Relaxed structures: P63/mmc Hf(0001) on Pm-3m LaAlO3(110)

12 cells of Hf(0001) on 5 of LaAlO3(110), with [1-210] along [1-1-2]; the film is strained by −1.2% and −3.2% in the plane and +0.8% along its normal. The learned potential PET-MAD placed the film on the substrate, for up to three pairs of terminations. DFT then relaxed up to 6 Å on each side of the interface, with the rest of the substrate held and the rest of the film rigid, and the same atoms of each slab alone.

The strained slab of P63/mmc Hf(0001) alone (Hf60), relaxed in r2SCAN+rVV10:
60
Lattice="-7.5497 5.3384 0 -3.7748 -10.6769 0 0 0 24" pbc="T T F"
Hf -3.917 -7.391 7.009
Hf -6.433 -5.612 7.011
Hf -3.602 -4.277 7.01
Hf -8.95 -3.832 7.01
Hf -6.118 -2.498 7.009
Hf -3.287 -1.163 7.01
Hf -8.635 -0.718 7.011
Hf -0.456 0.172 7.01
Hf -5.803 0.617 7.01
Hf -2.973 1.951 7.01
Hf -8.32 2.396 7.01
Hf -5.489 3.731 7.01
Hf -5.709 -7.264 9.4
Hf -2.878 -5.929 9.4
Hf -8.226 -5.485 9.4
Hf -5.394 -4.149 9.4
Hf -10.742 -3.704 9.4
Hf -2.563 -2.815 9.4
Hf -7.91 -2.371 9.4
Hf -5.08 -1.036 9.4
Hf -2.249 0.299 9.4
Hf -7.596 0.744 9.4
Hf -4.765 2.078 9.4
Hf -7.282 3.858 9.4
Hf -3.888 -7.368 12.001
Hf -6.404 -5.588 12.001
Hf -3.573 -4.254 12.001
Hf -8.921 -3.809 12.001
Hf -6.09 -2.474 12.001
Hf -3.259 -1.14 12.001
Hf -8.606 -0.695 12.001
Hf -0.428 0.195 12.001
Hf -5.775 0.64 12.001
Hf -2.944 1.974 12.001
Hf -8.292 2.419 12.001
Hf -5.461 3.754 12.001
Hf -5.698 -7.261 14.575
Hf -2.867 -5.926 14.575
Hf -8.214 -5.482 14.575
Hf -5.383 -4.147 14.575
Hf -10.731 -3.702 14.575
Hf -2.552 -2.812 14.575
Hf -7.9 -2.368 14.575
Hf -5.069 -1.033 14.575
Hf -2.238 0.302 14.575
Hf -7.585 0.747 14.575
Hf -4.754 2.081 14.575
Hf -7.271 3.861 14.575
Hf -3.897 -7.386 17.026
Hf -6.414 -5.607 17.026
Hf -3.583 -4.272 17.026
Hf -8.93 -3.827 17.026
Hf -6.099 -2.493 17.026
Hf -3.268 -1.158 17.026
Hf -8.616 -0.713 17.026
Hf -0.437 0.176 17.026
Hf -5.784 0.621 17.026
Hf -2.953 1.956 17.026
Hf -8.301 2.401 17.026
Hf -5.47 3.735 17.026
